Relaxed structures: I-42m Cu2CdSnTe4(001) on P63/m Ba4Ta2O9(10-12)

3 cells of Cu2CdSnTe4(001) on 1 of Ba4Ta2O9(10-12), with [010] along [1-210]; the film is strained by +4.6% and −2.3% in the plane and −1.4% along its normal. The learned potential PET-MAD placed the film on the substrate, for up to three pairs of terminations. DFT then relaxed up to 6 Å on each side of the interface, with the rest of the substrate held and the rest of the film rigid, and the same atoms of each slab alone.

The interface (40 Ba, 12 Cd, 24 Cu, 90 O, 12 Sn, 20 Ta and 48 Te atoms), relaxed in r2SCAN+rVV10:
246
Lattice="6.0694 0 0 0 19.4946 0 0 0 60.48" pbc="T T F"
O 4.5 13.931 7.199
O 1.426 13.905 7.439
Ba 5.959 11.847 7.576
O 2.521 4.77 7.812
O 3.032 11.537 7.914
Ba 0.054 4.116 8.078
Ta 3.052 13.55 8.271
Ba 6.067 14.868 9.36
O 3.103 15.148 9.399
O 4.731 5.743 9.506
O 4.849 10.043 9.476
O 4.273 2.997 9.612
Ta 3.057 4.817 9.576
Ba 0.118 7.956 9.574
O 4.564 12.77 9.68
Ba 3.032 17.584 9.715
Ta 3.229 10.985 9.84
O 1.551 3.26 9.929
O 1.829 12.606 9.939
O 1.849 6.119 10.237
O 1.95 9.626 10.173
O 2.658 0.627 10.294
Ba 0.109 0.886 10.454
O 0.983 17.024 10.934
Ta 3.06 2.307 11.141
Ba 0.125 11.456 11.504
O 3.339 4.318 11.701
O 3.597 11.309 11.699
O 4.389 17.189 11.724
Ba 0.031 4.678 11.905
Ba 3.094 14.105 11.878
O 4.569 1.749 12.136
O 5.83 14.657 12.084
Ba 3.017 7.457 12.169
O 5.707 7.683 12.155
O 1.679 2.214 12.459
Ta 6.044 16.646 12.523
O 0.415 18.24 13.48
O 1.214 12.793 13.615
O 1.459 15.666 13.781
Ba 3.035 17.966 13.786
O 1.169 6.045 13.978
Ta 0 7.841 14.027
O 1.63 8.801 13.961
Ba 0 1.244 14.091
Ba 3.035 10.991 14.091
O 4.439 13.181 14.221
Ta 0 14.141 14.154
O 4.9 15.937 14.204
Ba 3.035 4.017 14.396
O 4.61 6.316 14.401
O 4.855 9.189 14.567
O 5.654 3.742 14.702
O 4.249 0.058 15.529
Ta 0 5.339 15.63
Ba 3.035 14.709 15.871
O 0.415 14.316 15.993
O 1.405 0.446 16.135
O 0.29 7.408 16.107
Ba 3.035 7.535 16.304
Ba 0 17.282 16.304
O 1.63 4.876 16.474
O 2.745 17.409 16.502
O 2.619 10.501 16.616
Ba 0 10.108 16.737
Ta 3.035 19.478 16.978
O 4.855 5.264 17.08
O 3.45 1.58 17.906
O 4.249 15.628 18.042
Ba 0 1.306 18.213
O 4.494 18.501 18.207
O 4.204 8.88 18.405
O 4.665 11.636 18.387
Ba 3.035 4.078 18.517
Ta 3.035 10.676 18.454
Ba 0 13.826 18.517
O 1.405 16.016 18.648
Ta 3.035 16.976 18.581
O 1.866 18.771 18.63
Ba 0 6.851 18.822
O 1.576 9.151 18.828
O 1.82 12.024 18.993
O 2.619 6.576 19.129
O 1.214 2.892 19.955
Ta 3.035 8.173 20.057
Ba 0 17.543 20.298
O 3.45 17.15 20.419
O 3.325 10.243 20.533
O 4.439 3.28 20.561
Ba 3.035 0.622 20.731
Ba 0 10.369 20.731
O 5.779 0.748 20.928
O 4.665 7.711 20.9
O 5.654 13.336 21.042
Ba 3.035 12.942 21.164
Ta 0 2.818 21.405
O 1.82 8.099 21.506
O 0.415 4.415 22.333
O 1.214 18.462 22.468
O 1.459 1.841 22.634
Ba 3.035 4.14 22.639
O 1.169 11.714 22.831
O 1.63 14.47 22.814
Ba 0 6.913 22.944
Ta 0 13.51 22.881
Ba 3.035 16.66 22.944
Ta 0 0.315 23.008
O 4.9 2.111 23.057
O 4.439 18.85 23.074
Ba 3.035 9.686 23.249
O 4.61 11.985 23.254
O 4.855 14.858 23.42
O 5.654 9.411 23.555
O 4.014 6.194 24.25
Ta 0.017 11.019 24.501
O 0.321 0.328 24.877
Ba 2.987 0.628 24.854
O 0.288 12.984 24.92
Ba 3.001 13.584 24.986
Ba 0.013 3.559 25.069
O 1.269 6.467 25.148
O 2.683 3.984 25.274
O 2.502 17.254 25.282
O 1.584 10.352 25.377
Ba 5.903 17.002 25.377
Ta 3.003 6.057 25.846
O 5.008 10.713 26.076
Ba 5.939 8.009 26.396
O 4.263 2.126 26.476
O 3.413 7.786 26.595
O 4.589 5.039 26.819
O 4.13 15.351 26.961
O 1.484 15.299 27.082
Ta 3.119 3.453 27.242
Ta 2.768 17.064 27.152
O 4.281 18.19 27.245
O 1.435 2.605 27.45
O 2.918 12.748 27.404
O 2.124 5.252 27.531
Ba 2.953 10.228 27.495
Ba 5.823 13.106 27.453
O 1.236 18.069 27.609
Ba 5.787 0.715 27.967
Ta 2.76 14.358 28.467
Ba 0.082 4.622 28.839
O 3.977 3.178 28.954
Ba 5.76 16.314 29.042
O 2.905 16.333 29.071
O 1.284 13.861 29.427
O 4.321 14.032 29.514
Cu 3.173 3.675 30.613
Cu 2.841 16.885 30.939
Te 4.654 12.434 31.241
Te 1.23 8.947 31.323
Cu 2.908 10.732 31.307
Te 1.22 2.394 31.487
Te 4.326 5.714 31.633
Te 4.455 18.653 31.594
Te 1.156 15.354 31.959
Sn 5.712 10.585 33.145
Cd 2.832 0.817 33.234
Sn 5.855 4.047 33.275
Cd 2.708 7.405 33.265
Cd 2.973 13.624 33.271
Sn 5.85 17.101 33.506
Te 4.337 2.449 35.007
Te 1.299 5.652 35.002
Te 4.348 8.935 34.992
Te 1.28 12.067 34.959
Te 4.292 15.415 35.077
Te 1.363 18.731 35.084
Cu 5.852 0.798 36.308
Cu 5.852 7.297 36.308
Cu 5.852 13.795 36.308
Cu 2.816 4.046 36.356
Cu 2.816 10.544 36.356
Cu 2.816 17.043 36.356
Te 1.309 2.389 37.643
Te 4.336 5.698 37.642
Te 1.309 8.887 37.643
Te 4.336 12.197 37.642
Te 1.309 15.385 37.643
Te 4.336 18.695 37.642
Sn 2.82 0.79 39.376
Cd 5.854 4.042 39.379
Sn 2.82 7.288 39.376
Cd 5.854 10.54 39.379
Sn 2.82 13.787 39.376
Cd 5.854 17.038 39.379
Te 4.327 2.39 41.111
Te 1.302 5.7 41.112
Te 4.327 8.889 41.111
Te 1.302 12.198 41.112
Te 4.327 15.387 41.111
Te 1.302 18.696 41.112
Cu 5.851 0.797 42.448
Cu 2.817 4.048 42.399
Cu 5.851 7.295 42.448
Cu 2.817 10.546 42.399
Cu 5.851 13.794 42.448
Cu 2.817 17.044 42.399
Te 1.301 2.449 43.733
Te 4.343 5.638 43.735
Te 1.301 8.947 43.733
Te 4.343 12.136 43.735
Te 1.301 15.446 43.733
Te 4.343 18.634 43.735
Cd 2.819 0.793 45.471
Sn 5.854 4.039 45.468
Cd 2.819 7.291 45.471
Sn 5.854 10.538 45.468
Cd 2.819 13.789 45.471
Sn 5.854 17.036 45.468
Te 4.337 2.451 47.204
Te 1.292 5.639 47.203
Te 4.337 8.949 47.204
Te 1.292 12.138 47.203
Te 4.337 15.447 47.204
Te 1.292 18.636 47.203
Cu 5.852 0.798 48.491
Cu 2.816 4.046 48.54
Cu 5.852 7.297 48.491
Cu 2.816 10.544 48.54
Cu 5.852 13.795 48.491
Cu 2.816 17.043 48.54
Te 1.297 2.393 49.819
Te 4.342 5.698 49.817
Te 1.297 8.892 49.819
Te 4.342 12.196 49.817
Te 1.297 15.39 49.819
Te 4.342 18.694 49.817
Sn 2.816 0.788 51.544
Sn 2.816 7.287 51.544
Sn 2.816 13.785 51.544
Cd 5.854 4.046 51.595
Cd 5.854 10.544 51.595
Cd 5.854 17.043 51.595
Cu 5.846 0.792 53.321
Te 4.138 2.513 53.29
Te 1.49 5.573 53.299
Cu 5.846 7.29 53.321
Te 4.138 9.011 53.29
Te 1.49 12.072 53.299
Cu 5.846 13.789 53.321
Te 4.138 15.509 53.29
Te 1.49 18.57 53.299

The strained slab of I-42m Cu2CdSnTe4(001) alone (12 Cd, 24 Cu, 12 Sn and 48 Te atoms), relaxed in r2SCAN+rVV10:
96
Lattice="6.0694 0 0 0 19.4946 0 0 0 35.84" pbc="T T F"
Te 1.127 2.312 7.038
Cu 2.826 4.032 7.008
Te 4.531 5.746 7.038
Te 1.126 8.809 7.037
Cu 2.825 10.529 7.008
Te 4.53 12.243 7.038
Te 1.127 15.308 7.038
Cu 2.826 17.028 7.009
Te 4.531 18.742 7.039
Cd 2.823 0.774 8.751
Sn 5.858 4.024 8.803
Cd 2.823 7.272 8.751
Sn 5.858 10.521 8.803
Cd 2.824 13.769 8.751
Sn 5.858 17.02 8.804
Te 4.33 2.425 10.526
Te 1.313 5.625 10.527
Te 4.33 8.922 10.526
Te 1.313 12.123 10.527
Te 4.33 15.42 10.526
Te 1.314 18.621 10.527
Cu 5.857 0.777 11.806
Cu 5.857 7.276 11.806
Cu 5.857 13.774 11.806
Cu 2.822 4.025 11.855
Cu 2.822 10.523 11.855
Cu 2.822 17.021 11.855
Te 1.314 2.367 13.142
Te 4.341 5.677 13.14
Te 1.314 8.866 13.142
Te 4.341 12.175 13.14
Te 1.314 15.364 13.142
Te 4.341 18.674 13.14
Sn 2.825 0.769 14.875
Cd 5.859 4.021 14.878
Sn 2.825 7.267 14.875
Cd 5.859 10.519 14.878
Sn 2.825 13.765 14.875
Cd 5.859 17.017 14.878
Te 4.332 2.369 16.61
Te 1.307 5.679 16.61
Te 4.332 8.867 16.61
Te 1.307 12.177 16.61
Te 4.332 15.366 16.61
Te 1.307 18.675 16.61
Cu 5.856 0.776 17.947
Cu 2.822 4.026 17.898
Cu 5.856 7.274 17.947
Cu 2.822 10.525 17.898
Cu 5.856 13.772 17.947
Cu 2.822 17.023 17.898
Te 1.306 2.428 19.232
Te 4.349 5.616 19.233
Te 1.306 8.926 19.232
Te 4.349 12.115 19.233
Te 1.306 15.425 19.232
Te 4.349 18.613 19.233
Cd 2.824 0.771 20.969
Sn 5.86 4.018 20.967
Cd 2.824 7.27 20.969
Sn 5.86 10.516 20.967
Cd 2.824 13.768 20.969
Sn 5.86 17.015 20.967
Te 4.342 2.43 22.702
Te 1.298 5.618 22.702
Te 4.342 8.928 22.702
Te 1.298 12.117 22.702
Te 4.342 15.426 22.702
Te 1.298 18.615 22.702
Cu 5.857 0.777 23.99
Cu 2.822 4.025 24.039
Cu 5.857 7.276 23.99
Cu 2.822 10.523 24.039
Cu 5.857 13.774 23.99
Cu 2.822 17.021 24.039
Te 1.302 2.372 25.317
Te 4.347 5.676 25.316
Te 1.302 8.87 25.317
Te 4.347 12.175 25.316
Te 1.302 15.368 25.317
Te 4.347 18.673 25.316
Sn 2.821 0.767 27.043
Sn 2.821 7.265 27.043
Sn 2.821 13.764 27.043
Cd 5.859 4.025 27.094
Cd 5.859 10.523 27.094
Cd 5.859 17.021 27.094
Cu 5.851 0.771 28.82
Te 4.143 2.491 28.788
Te 1.495 5.552 28.798
Cu 5.851 7.269 28.82
Te 4.143 8.99 28.788
Te 1.495 12.05 28.798
Cu 5.851 13.767 28.82
Te 4.143 15.488 28.788
Te 1.495 18.549 28.798
